Relaxed surfaces of TeSb2 (P-3m1)

Miller indices refer to the conventional cell with roughly a = 4.3 Å, c = 17.7 Å. A slab's termination, or an adsorbate's site, needn't be the most stable one. Unless it was free, the lattice is the bulk crystal's, which may come from another functional.

A (01-17) slab (60 Sb and 30 Te atoms), relaxed in r2SCAN+D4:
90
Lattice="8.6175 0 0 -2.1544 31.6804 0 0 0 24.8376" pbc="T T F"
Te 6.455 31.651 7.319
Te 2.16 7.002 7.764
Te 6.443 6.968 7.801
Sb -0.019 14.562 8.105
Sb 4.327 14.556 8.109
Sb 2.155 22.24 8.127
Sb 6.463 22.233 8.118
Sb 0.001 29.258 8.212
Sb 4.299 29.267 8.216
Sb 4.332 5.175 8.375
Te 6.457 27.393 8.459
Sb 0.002 20.432 8.593
Sb 4.307 20.432 8.597
Sb -0.081 4.917 8.661
Te 2.148 27.307 8.745
Sb 2.152 12.799 8.94
Sb 6.465 12.813 9.021
Te 2.16 2.856 9.548
Te -0.026 10.095 9.475
Te 4.331 10.135 9.464
Te 6.43 2.884 9.551
Sb 2.154 17.831 9.718
Sb 6.464 17.837 9.705
Sb 4.29 0.326 9.878
Sb -0.001 0.749 9.92
Sb 2.162 8.368 10.258
Sb 0.017 25.225 10.355
Sb 4.293 25.223 10.352
Sb 6.447 8.324 10.469
Sb -0.006 16.067 10.507
Sb 4.318 16.07 10.507
Sb 2.155 23.383 10.849
Sb 6.463 23.385 10.83
Te -0.004 30.335 10.834
Te 4.293 30.336 10.837
Te -0.016 6.014 11.297
Te 4.311 6.019 11.313
Sb -0.015 20.882 11.645
Sb 4.331 20.885 11.647
Te 2.162 13.453 11.704
Te 6.46 13.556 11.846
Sb 2.189 3.861 12.257
Sb 6.414 3.927 12.279
Sb 6.466 19.032 12.312
Sb 2.158 19.068 12.292
Sb 2.152 28.031 12.526
Sb 6.459 27.996 12.545
Sb -0.034 11.522 12.581
Sb 4.358 11.457 12.558
Te 4.312 1.827 12.991
Te -0.008 1.93 13.133
Sb 0.015 26.181 13.193
Sb 4.287 26.178 13.191
Te 2.17 9.369 13.54
Te 6.461 9.364 13.525
Te 0.004 16.729 14.004
Te 4.324 16.727 14.001
Sb 2.155 23.678 14.007
Sb 6.462 23.681 13.988
Sb 0.006 30.996 14.331
Sb 4.3 30.994 14.33
Sb 4.325 7.059 14.369
Sb -0.017 21.838 14.483
Sb 4.324 21.841 14.486
Sb -0.008 7.015 14.579
Sb 2.155 14.634 14.917
Sb 6.482 15.057 14.96
Sb 2.153 29.226 15.132
Sb 6.463 29.233 15.119
Te -0.006 12.527 15.289
Te 4.342 12.499 15.287
Te 6.441 5.248 15.373
Te 2.181 5.288 15.363
Sb 4.307 2.57 15.816
Sb 0.003 2.584 15.898
Te 6.47 19.757 16.093
Sb 2.235 10.467 16.176
Sb -0.002 26.631 16.245
Sb 4.311 26.632 16.24
Te 2.16 19.67 16.378
Sb 6.44 10.208 16.462
Sb -0.001 17.805 16.626
Sb 4.318 17.796 16.621
Sb 2.173 0.821 16.732
Sb 6.445 0.827 16.728
Sb 2.155 24.831 16.72
Sb 6.462 24.824 16.71
Te 4.329 8.415 17.037
Te -0.005 8.381 17.074
Te 2.163 15.412 17.518

A (01-17) slab (60 Sb and 30 Te atoms), relaxed in r2SCAN+D4:
90
Lattice="8.6175 0 0 -2.1544 31.6804 0 0 0 24.8376" pbc="T T F"
Te 6.454 31.67 7.296
Te 6.442 6.947 7.805
Te 2.16 6.977 7.765
Sb -0.021 14.578 8.123
Sb 4.331 14.573 8.127
Sb 2.156 22.31 8.117
Sb 6.463 22.299 8.115
Sb 0.001 29.257 8.137
Sb 4.304 29.264 8.135
Te 6.458 27.395 8.346
Sb 4.33 5.147 8.41
Sb 0.006 20.483 8.555
Sb 4.305 20.482 8.554
Sb -0.076 4.899 8.681
Te 2.146 27.302 8.652
Sb 2.152 12.818 8.951
Sb 6.466 12.826 9.032
Te 2.157 2.838 9.549
Te -0.025 10.087 9.484
Te 4.326 10.124 9.478
Te 6.431 2.866 9.553
Sb 2.156 17.839 9.702
Sb 6.464 17.846 9.68
Sb 4.288 0.328 9.895
Sb -0.002 0.702 9.915
Sb 2.158 8.35 10.255
Sb 0.014 25.277 10.384
Sb 4.295 25.275 10.384
Sb 6.447 8.313 10.454
Sb -0.008 16.091 10.521
Sb 4.319 16.092 10.524
Sb 2.154 23.426 10.839
Sb 6.462 23.425 10.828
Te -0.005 30.295 10.783
Te 4.292 30.295 10.779
Te -0.015 5.999 11.312
Te 4.309 6.01 11.322
Sb -0.014 20.894 11.597
Sb 4.329 20.895 11.598
Te 2.163 13.464 11.713
Te 6.461 13.579 11.864
Sb 2.189 3.847 12.253
Sb 6.411 3.906 12.277
Sb 2.158 19.091 12.265
Sb 6.465 19.057 12.272
Sb -0.035 11.536 12.584
Sb 4.361 11.477 12.56
Sb 2.152 28.006 12.565
Sb 6.46 27.972 12.573
Te 4.311 1.804 12.973
Te -0.009 1.919 13.125
Sb 0.014 26.169 13.24
Sb 4.289 26.168 13.24
Te 2.169 9.384 13.526
Te 6.463 9.373 13.515
Sb 2.155 23.638 14.01
Sb 6.464 23.637 13.998
Te 0.005 16.768 14.055
Te 4.326 16.768 14.058
Sb 0.008 30.972 14.316
Sb 4.299 30.972 14.314
Sb 4.325 7.07 14.384
Sb -0.014 21.787 14.454
Sb 4.323 21.788 14.454
Sb -0.004 7.034 14.582
Sb 2.157 14.682 14.922
Sb 6.484 15.055 14.942
Sb 6.462 29.224 15.136
Sb 2.153 29.217 15.158
Te -0.002 12.545 15.289
Te 4.341 12.517 15.285
Te 2.179 5.296 15.353
Te 6.446 5.259 15.359
Sb 4.306 2.557 15.806
Sb 0.003 2.565 15.887
Sb 2.231 10.484 16.156
Te 6.472 19.762 16.186
Sb -0.006 26.58 16.282
Sb 4.313 26.581 16.284
Sb 6.442 10.236 16.427
Te 2.16 19.669 16.492
Sb 2.176 0.805 16.715
Sb 6.441 0.81 16.711
Sb -0.001 17.807 16.701
Sb 4.314 17.8 16.703
Sb 2.154 24.765 16.723
Sb 6.462 24.754 16.721
Te 4.33 8.436 17.033
Te -0.006 8.407 17.072
Te 2.164 15.394 17.542

A (0 1 -1 12) slab (48 Sb and 24 Te atoms), relaxed in r2SCAN+D4 with the first 44 atoms held:
72
Lattice="4.3088 0 0 0 48.2331 0 0 0 30.3441" pbc="T T F"
Te 0 44.567 12.068
Sb 0 33.793 12.206
Sb 0 1.581 12.347
Te 0 6.928 12.378
Sb 0 12.276 12.408
Sb 0 28.296 12.55
Sb 0 38.976 12.646
Te 0 17.523 12.688
Sb 2.154 26.578 13.496
Te 2.154 48.031 13.455
Sb 2.154 37.258 13.593
Sb 2.154 5.045 13.734
Te 2.154 10.393 13.765
Sb 2.154 15.74 13.795
Sb 2.154 31.761 13.936
Sb 2.154 42.44 14.033
Te 2.154 20.987 14.074
Te 0 3.262 14.842
Sb 0 30.042 14.883
Sb 0 40.722 14.98
Sb 0 8.51 15.121
Te 0 13.857 15.151
Sb 0 19.204 15.182
Sb 0 35.225 15.323
Sb 0 45.905 15.42
Te 0 24.451 15.461
Te 2.154 6.727 16.229
Sb 2.154 33.506 16.27
Sb 2.154 44.186 16.366
Sb 2.154 11.974 16.508
Te 2.154 17.321 16.538
Sb 2.154 22.668 16.569
Sb 2.154 38.689 16.71
Sb 2.154 1.136 16.807
Te 2.154 27.915 16.848
Te 0 10.191 17.615
Sb 0 36.97 17.657
Sb 0 47.65 17.753
Sb 0 15.438 17.895
Te 0 20.785 17.925
Sb 0 26.132 17.955
Sb 0 42.153 18.097
Sb 0 4.6 18.194
Te 2.154 13.655 19.002
Te 0 3.718 7.232
Sb 2.154 1.896 8.481
Te 2.154 7.237 8.471
Sb 0 5.448 9.49
Te 0 0.053 9.656
Te 0 10.608 9.925
Sb 0 32.063 9.919
Te 2.154 3.478 10.919
Sb 2.154 30.481 10.93
Sb 2.154 8.827 11.01
Sb 2.154 46.268 11.143
Te 2.154 14.059 11.311
Sb 2.154 35.516 11.283
Sb 2.154 40.429 19.041
Sb 2.154 8.02 19.201
Sb 2.154 2.953 19.253
Te 2.154 24.177 19.304
Sb 2.154 18.807 19.364
Sb 2.154 45.522 19.496
Sb 0 6.488 20.316
Te 0 17.039 20.414
Sb 0 22.273 20.403
Sb 0 43.827 20.458
Sb 0 0.642 20.797
Te 2.154 20.508 21.675
Sb 2.154 47.236 21.826
Sb 2.154 4.112 22.069
Sb 0 2.488 23.039

A (21-33) slab (48 Sb and 24 Te atoms), relaxed in r2SCAN+D4 with the first 32 atoms held:
72
Lattice="11.3999 0 0 0.8143 18.4193 0 0 0 27.3957" pbc="T T F"
Te 1.629 12.815 11.258
Sb 6.514 10.054 11.572
Te 10.586 16.475 11.639
Sb 2.443 4.478 11.705
Te 7.329 1.717 12.02
Sb 11.4 8.361 12.139
Sb 4.071 14.353 12.104
Sb 4.886 5.846 12.511
Sb 1.629 18.274 12.546
Te 8.957 12.491 12.631
Sb 2.443 9.73 12.945
Te 6.514 16.151 13.012
Sb 9.771 4.154 13.078
Te 3.257 1.393 13.392
Sb 7.329 8.037 13.512
Sb 11.4 14.029 13.477
Sb 0.814 5.522 13.884
Sb 8.957 17.95 13.919
Te 4.886 12.167 14.003
Sb 9.771 9.406 14.318
Te 2.443 15.828 14.384
Sb 5.7 3.83 14.451
Te 10.586 1.069 14.765
Sb 7.329 13.705 14.849
Sb 3.257 7.713 14.884
Sb 8.143 5.198 15.257
Sb 4.886 17.626 15.292
Te 0.814 11.843 15.376
Sb 5.7 9.082 15.69
Sb 1.629 3.506 15.823
Te 9.771 15.504 15.757
Te 6.514 0.745 16.138
Te 2.286 13.807 7.11
Sb 4.577 15.19 8.093
Sb 0.835 8.654 8.445
Te 9.687 13.47 8.426
Te 7.364 17.07 8.917
Sb 10.552 4.746 9.03
Sb 2.915 10.477 8.975
Sb 0.689 14.714 9.219
Sb 1.728 5.995 9.339
Sb 8.033 8.633 9.562
Te 5.658 13.152 9.794
Sb 9.01 0.695 9.966
Sb 10.398 10.121 10.124
Te 3.264 16.761 10.065
Te 11.345 2.31 10.441
Sb 6.489 4.493 10.498
Sb 8.164 14.768 10.475
Sb 4.078 8.677 10.821
Sb 8.856 6.041 11.024
Sb 5.772 18.292 10.976
Sb 10.686 7.518 16.372
Sb 3.185 13.687 16.419
Sb 4.065 4.882 16.575
Sb 1.654 9.066 16.898
Sb 0.794 17.211 16.92
Te 8.198 11.25 16.955
Sb 9.144 3.439 17.272
Te 5.693 15.218 17.331
Sb 10.532 12.865 17.43
Te 2.485 0.407 17.601
Sb 11.51 4.926 17.834
Sb 6.415 7.565 18.056
Sb 8.268 17.265 18.177
Sb 5.228 3.083 18.421
Sb 8.991 8.814 18.365
Te 1.593 14.909 18.479
Te 9.856 0.09 18.969
Sb 7.308 4.905 18.95
Sb 4.38 16.789 19.303
Te 6.671 18.172 20.285

A (0 1 -1 10) slab (42 Sb and 21 Te atoms), relaxed in r2SCAN+D4 with the first 39 atoms held:
63
Lattice="4.3088 0 0 0 41.3977 0 0 0 30.2362" pbc="T T F"
Sb 0 33.277 11.577
Sb 0 2.713 12.005
Sb 2.154 15.14 11.988
Te 0 38.494 12.207
Sb 2.154 25.974 12.416
Sb 0 7.855 12.791
Sb 0 13.362 12.817
Te 2.154 31.307 12.804
Sb 2.154 36.64 13.192
Te 0 24.121 13.401
Sb 2.154 6.076 13.621
Sb 0 18.504 13.604
Te 2.154 0.459 13.823
Sb 0 29.338 14.032
Sb 2.154 11.218 14.407
Sb 2.154 16.726 14.433
Te 0 34.671 14.42
Sb 0 40.004 14.808
Te 2.154 27.484 15.017
Sb 0 9.44 15.236
Sb 2.154 21.867 15.219
Te 0 3.823 15.439
Sb 2.154 32.701 15.647
Sb 0 14.582 16.023
Sb 0 20.089 16.048
Te 2.154 38.034 16.036
Sb 2.154 1.97 16.424
Te 0 30.848 16.633
Sb 0 25.231 16.835
Sb 2.154 12.803 16.852
Te 2.154 7.186 17.055
Sb 0 36.065 17.263
Sb 2.154 17.945 17.639
Te 0 0 17.652
Sb 2.154 23.453 17.664
Sb 0 5.333 18.04
Te 2.154 34.211 18.249
Sb 0 16.167 18.468
Te 0 10.55 18.671
Sb 0 5.143 7.315
Sb 2.154 3.457 8.172
Sb 2.154 8.536 8.763
Te 0 31.813 9.096
Sb 0 6.831 9.677
Sb 0 0.973 9.762
Sb 2.154 29.972 10.22
Sb 0 11.844 10.354
Te 2.154 35.143 10.633
Sb 2.154 40.773 10.781
Sb 2.154 4.429 11.06
Sb 2.154 10.09 11.203
Te 0 28.004 11.21
Sb 2.154 39.409 18.879
Sb 0 21.166 19.129
Te 2.154 3.341 19.339
Sb 2.154 8.79 19.478
Te 0 37.56 19.853
Sb 2.154 19.519 20.032
Sb 0 1.278 20.629
Te 0 6.672 20.825
Te 2.154 40.822 21.525
Sb 2.154 4.755 21.878
Te 0 2.854 22.999

A (21-32) slab (48 Sb and 24 Te atoms), relaxed in r2SCAN+D4 with the first 32 atoms held:
72
Lattice="11.3999 0 0 -3.2571 18.1473 0 0 0 27.3414" pbc="T T F"
Te 1.629 13.373 11.32
Te -0.814 17.051 11.423
Te 0 2.583 11.526
Sb 8.957 6.738 11.703
Sb 6.514 10.643 11.842
Sb 4.071 14.97 12.047
Sb 4.886 0.766 12.192
Sb 2.443 5.093 12.396
Sb 0 8.998 12.535
Te 8.957 13.153 12.713
Te 6.514 16.832 12.816
Te 7.329 2.363 12.919
Sb 4.886 6.519 13.097
Sb 2.443 10.424 13.235
Sb 0 14.75 13.44
Sb 0.814 0.547 13.585
Sb 9.771 4.873 13.79
Sb 7.329 8.779 13.928
Te 4.886 12.934 14.106
Te 2.443 16.613 14.209
Te 3.257 2.144 14.312
Sb 0.814 6.299 14.49
Sb -1.629 10.205 14.629
Sb 7.329 14.531 14.833
Sb 8.143 0.328 14.978
Sb 5.7 4.654 15.183
Sb 3.257 8.56 15.321
Te 0.814 12.715 15.499
Te -1.629 16.394 15.602
Te 10.586 1.925 15.705
Sb 8.143 6.08 15.883
Sb 5.7 9.986 16.022
Te 2.321 13.9 7.222
Sb 4.561 15.457 7.964
Te -1.711 13.869 8.431
Sb 3.276 5.411 8.584
Te 7.364 17.483 8.642
Sb 0.71 15.117 9.178
Sb 5.218 7.355 9.397
Sb 1.624 1.508 9.498
Sb -0.922 5.15 9.822
Te 5.672 13.627 9.838
Te 3.282 17.207 9.83
Te 4.055 2.948 10.021
Sb 8.313 9.291 10.074
Sb 1.391 6.719 10.274
Sb 8.177 15.319 10.366
Sb 9.022 0.651 10.638
Sb 3.991 9.63 10.85
Sb -1.031 11.044 10.808
Sb 6.485 5.379 11.027
Sb 3.112 14.553 16.383
Sb 4.021 0.018 16.606
Sb 1.63 4.503 16.617
Sb -0.616 8.578 16.881
Te 8.181 12.274 17.017
Te 6.518 1.678 17.183
Te 5.696 16.202 17.154
Sb -0.858 13.895 17.426
Sb 4.199 5.359 17.617
Sb 9.105 4.116 17.728
Sb 2.148 9.774 17.68
Sb 0.107 0.161 17.895
Sb 6.663 8.274 18.086
Sb -0.24 5.94 18.329
Te 1.585 15.987 18.355
Te 2.499 1.488 18.565
Sb 8.946 9.957 18.637
Sb 4.346 17.912 18.995
Sb 2.92 7.476 19.164
Sb 4.629 9.682 19.524
Te 9.896 1.273 19.884

A (21-32) slab (48 Sb and 24 Te atoms), relaxed in r2SCAN+D4 with the first 32 atoms held:
72
Lattice="11.3999 0 0 -3.2571 18.1473 0 0 0 27.3414" pbc="T T F"
Te 1.629 13.373 11.32
Te -0.814 17.051 11.423
Te 0 2.583 11.526
Sb 8.957 6.738 11.703
Sb 6.514 10.643 11.842
Sb 4.071 14.97 12.047
Sb 4.886 0.766 12.192
Sb 2.443 5.093 12.396
Sb 0 8.998 12.535
Te 8.957 13.153 12.713
Te 6.514 16.832 12.816
Te 7.329 2.363 12.919
Sb 4.886 6.519 13.097
Sb 2.443 10.424 13.235
Sb 0 14.75 13.44
Sb 0.814 0.547 13.585
Sb 9.771 4.873 13.79
Sb 7.329 8.779 13.928
Te 4.886 12.934 14.106
Te 2.443 16.613 14.209
Te 3.257 2.144 14.312
Sb 0.814 6.299 14.49
Sb -1.629 10.205 14.629
Sb 7.329 14.531 14.833
Sb 8.143 0.328 14.978
Sb 5.7 4.654 15.183
Sb 3.257 8.56 15.321
Te 0.814 12.715 15.499
Te -1.629 16.394 15.602
Te 10.586 1.925 15.705
Sb 8.143 6.08 15.883
Sb 5.7 9.986 16.022
Te 2.321 13.898 7.225
Sb 4.562 15.454 7.972
Te -1.711 13.861 8.425
Sb 3.277 5.416 8.579
Te 7.364 17.474 8.64
Sb 0.707 15.115 9.178
Sb 5.225 7.351 9.403
Sb 1.636 1.487 9.507
Sb -0.914 5.139 9.826
Te 5.677 13.62 9.84
Te 3.282 17.209 9.831
Te 4.052 2.955 10.019
Sb 8.298 9.308 10.051
Sb 1.394 6.719 10.276
Sb 8.178 15.311 10.362
Sb 9.025 0.643 10.639
Sb -1.045 11.04 10.806
Sb 3.991 9.626 10.854
Sb 6.488 5.372 11.031
Sb 3.112 14.566 16.377
Sb 4.03 0.025 16.606
Sb 1.618 4.5 16.625
Sb -0.642 8.537 16.866
Te 8.184 12.276 16.994
Te 5.693 16.214 17.143
Te 6.524 1.678 17.183
Sb -0.855 13.895 17.43
Sb 4.194 5.353 17.608
Sb 2.084 9.751 17.649
Sb 9.069 4.17 17.796
Sb 0.108 0.157 17.877
Sb 6.671 8.273 18.085
Sb -0.223 5.924 18.368
Te 1.583 15.985 18.354
Te 2.501 1.491 18.555
Sb 8.956 9.958 18.622
Sb 4.356 17.916 19.004
Sb 2.931 7.491 19.148
Sb 4.636 9.696 19.499
Te 9.91 1.256 19.889

A (21-32) slab (72 Sb and 36 Te atoms), relaxed in r2SCAN+D4 with the first 32 atoms held:
108
Lattice="11.3999 0 0 -3.2571 18.1473 0 0 0 32.9143" pbc="T T F"
Te 4.886 12.934 14.106
Te 2.443 16.613 14.209
Te 3.257 2.144 14.312
Sb 0.814 6.299 14.49
Sb -1.629 10.205 14.629
Sb 7.329 14.531 14.833
Sb 8.143 0.328 14.978
Sb 5.7 4.654 15.183
Sb 3.257 8.56 15.321
Te 0.814 12.715 15.499
Te -1.629 16.394 15.602
Te 10.586 1.925 15.705
Sb 8.143 6.08 15.883
Sb 5.7 9.986 16.022
Sb 3.257 14.312 16.227
Sb 4.071 0.109 16.371
Sb 1.629 4.435 16.576
Sb -0.814 8.34 16.715
Te 8.143 12.496 16.893
Te 5.7 16.174 16.996
Te 6.514 1.706 17.098
Sb 4.071 5.861 17.276
Sb 1.629 9.766 17.415
Sb -0.814 14.093 17.62
Sb 8.143 18.037 17.764
Sb 8.957 4.216 17.969
Sb 6.514 8.121 18.108
Te 4.071 12.276 18.286
Te 1.629 15.955 18.389
Te 2.443 1.486 18.492
Sb 0 5.642 18.67
Sb 8.957 9.547 18.808
Te 2.337 13.785 7.296
Sb 4.585 15.425 7.988
Te -1.737 13.882 8.313
Sb 3.174 5.368 8.511
Te 7.296 17.441 8.533
Sb 0.688 15.04 9.14
Sb 5.265 7.12 9.319
Sb 1.643 1.533 9.527
Sb -0.893 5.246 9.712
Te 3.239 17.167 9.802
Te 5.716 13.612 9.861
Te 4.087 2.989 10.037
Sb 8.309 9.195 9.977
Sb 8.165 15.305 10.293
Sb 1.471 6.671 10.385
Sb 8.96 0.623 10.534
Sb 4.014 9.382 10.748
Sb -0.951 10.922 10.668
Sb 6.458 5.247 11.121
Te -0.888 17.452 11.159
Te 1.644 13.324 11.337
Te -0.123 2.729 11.47
Sb 8.943 6.667 11.66
Sb 6.502 10.407 11.779
Sb 4.017 15.028 12.072
Sb 4.935 0.961 12.287
Sb 2.444 4.952 12.507
Te 9.049 12.895 12.497
Sb 0.011 8.984 12.593
Te 6.467 16.994 12.665
Te 7.333 2.353 12.965
Sb 2.536 10.258 13.133
Sb 4.839 6.495 13.157
Sb -0.082 14.543 13.393
Sb 0.826 0.577 13.529
Sb 9.792 4.847 13.899
Sb 7.346 8.709 14.013
Sb 6.47 13.925 19.075
Sb 4.173 17.92 19.161
Sb 4.92 4.035 19.319
Sb 2.516 7.892 19.396
Te -0.02 12.064 19.67
Te 9.806 1.253 19.87
Te -2.368 15.642 19.9
Sb 7.35 5.517 19.986
Sb 4.874 9.366 20.091
Sb 2.344 13.525 20.264
Sb 0.065 17.638 20.631
Sb 0.764 3.903 20.796
Sb 9.905 7.731 20.883
Te 7.385 11.902 21.17
Te 5.61 1.38 21.397
Sb 3.248 5.242 21.362
Sb 0.93 9.209 21.396
Te 4.897 15.286 21.372
Sb -1.701 13.792 22.055
Sb 8.092 3.792 22.204
Sb 7.279 17.23 22.239
Sb 5.994 7.88 22.336
Te 3.268 11.491 22.589
Te 1.619 0.831 22.733
Te 0.83 15.469 22.806
Sb 5.669 13.045 23.092
Sb -0.726 4.622 23.201
Sb 8.884 9.064 23.248
Sb 4.177 3.394 23.333
Sb 3.359 17.641 23.427
Sb 1.869 7.545 23.53
Sb 6.25 5.277 23.836
Sb 4.152 9.18 24.142
Te 8.162 15.133 24.072
Te 9.078 0.635 24.168
Sb -0.518 17.151 24.648
Sb 9.491 6.773 24.783
Sb -0.119 8.939 25.054
Te 5.06 0.447 25.528

A (11-23) slab (36 Sb and 18 Te atoms), relaxed in r2SCAN+D4:
54
Lattice="7.463 0 0 3.7315 19.0563 0 0 0 25.9909" pbc="T T F"
Te 1.32 3.17 7.066
Sb 8.951 15.874 7.479
Sb 5.213 9.341 7.745
Sb 3.402 5.107 7.841
Te 3.669 17.587 7.939
Sb 7.349 11.159 8.259
Sb 2.465 1.074 8.466
Te 10.043 13.591 8.635
Te 4.865 2.58 8.962
Sb 5.654 6.806 9.174
Sb 5.046 15.107 9.171
Sb 8.739 8.915 9.461
Te 7.487 16.876 9.925
Sb 7.43 4.556 9.972
Sb 3.75 10.298 10.047
Sb 9.862 18.974 10.323
Sb 2.491 5.832 10.448
Te 6.27 12.657 10.586
Te 1.181 1.334 11.03
Sb 8.621 14.37 11.402
Sb 5.036 8.237 11.642
Sb 3.82 3.598 11.739
Te 3.782 16.09 11.909
Sb 7.566 9.594 12.016
Sb 6.196 5.089 12.529
Sb 6.396 17.828 12.618
Te 2.444 12.059 12.841
Te 5.019 0.421 13.15
Sb 4.798 13.709 13.373
Sb 8.73 7.391 13.462
Sb 7.36 2.886 13.975
Te 7.413 15.446 14.082
Sb 2.427 4.243 14.349
Sb 3.643 8.882 14.252
Sb 10.036 17.167 14.589
Te 6.282 11.146 14.961
Te 4.925 18.879 15.405
Sb 4.972 6.648 15.543
Sb 8.796 12.562 15.668
Sb 3.713 2.182 15.944
Sb 7.496 7.924 16.019
Te 3.708 14.661 16.066
Sb 6.187 3.565 16.53
Sb 1.809 5.674 16.817
Sb 6.148 16.429 16.82
Te 2.598 9.9 17.029
Te 8.614 17.945 17.356
Sb 4.998 11.406 17.525
Sb 7.577 1.321 17.732
Sb 4.061 7.374 18.15
Te 7.525 13.949 18.052
Sb 2.25 3.14 18.246
Sb 9.707 15.663 18.512
Te 6.143 9.31 18.925

A (0 1 -1 12) slab (48 Sb and 24 Te atoms), relaxed in r2SCAN+D4 with the first 36 atoms held:
72
Lattice="4.3088 0 0 0 48.2331 0 0 0 28.916" pbc="T T F"
Sb 0 23.114 12.109
Te 0 44.567 12.068
Sb 0 33.793 12.206
Sb 0 1.581 12.347
Te 0 6.928 12.378
Sb 0 12.276 12.408
Sb 0 28.296 12.55
Sb 0 38.976 12.646
Te 0 17.523 12.688
Sb 2.154 26.578 13.496
Te 2.154 48.031 13.455
Sb 2.154 37.258 13.593
Sb 2.154 5.045 13.734
Te 2.154 10.393 13.765
Sb 2.154 15.74 13.795
Sb 2.154 31.761 13.936
Sb 2.154 42.44 14.033
Te 2.154 20.987 14.074
Te 0 3.262 14.842
Sb 0 30.042 14.883
Sb 0 40.722 14.98
Sb 0 8.51 15.121
Te 0 13.857 15.151
Sb 0 19.204 15.182
Sb 0 35.225 15.323
Sb 0 45.905 15.42
Te 0 24.451 15.461
Te 2.154 6.727 16.229
Sb 2.154 33.506 16.27
Sb 2.154 44.186 16.366
Sb 2.154 11.974 16.508
Te 2.154 17.321 16.538
Sb 2.154 22.668 16.569
Sb 2.154 38.689 16.71
Sb 2.154 1.136 16.807
Te 2.154 27.915 16.848
Te 0 3.706 7.224
Sb 2.154 1.885 8.442
Te 2.154 7.218 8.476
Sb 2.154 28.664 8.636
Sb 0 5.435 9.495
Sb 0 27.051 9.595
Te 0 0.087 9.694
Te 0 10.599 9.916
Sb 0 32.116 9.876
Sb 0 21.245 9.982
Te 2.154 3.453 10.927
Sb 2.154 30.473 10.893
Sb 2.154 8.835 11.011
Sb 2.154 19.72 11.158
Sb 2.154 24.832 11.173
Sb 2.154 46.268 11.16
Te 2.154 14.048 11.305
Sb 2.154 35.519 11.27
Te 0 10.201 17.611
Sb 0 36.963 17.646
Sb 0 47.651 17.743
Sb 0 4.529 17.758
Sb 0 26.215 17.756
Sb 0 15.414 17.905
Te 0 20.797 17.989
Sb 0 42.009 18.023
Sb 2.154 3.004 18.934
Te 2.154 13.65 19
Sb 2.154 40.366 19.04
Te 2.154 24.162 19.222
Sb 2.154 45.432 19.321
Sb 2.154 18.814 19.421
Sb 0 43.818 20.28
Te 0 17.032 20.44
Sb 0 22.365 20.474
Te 2.154 20.543 21.692
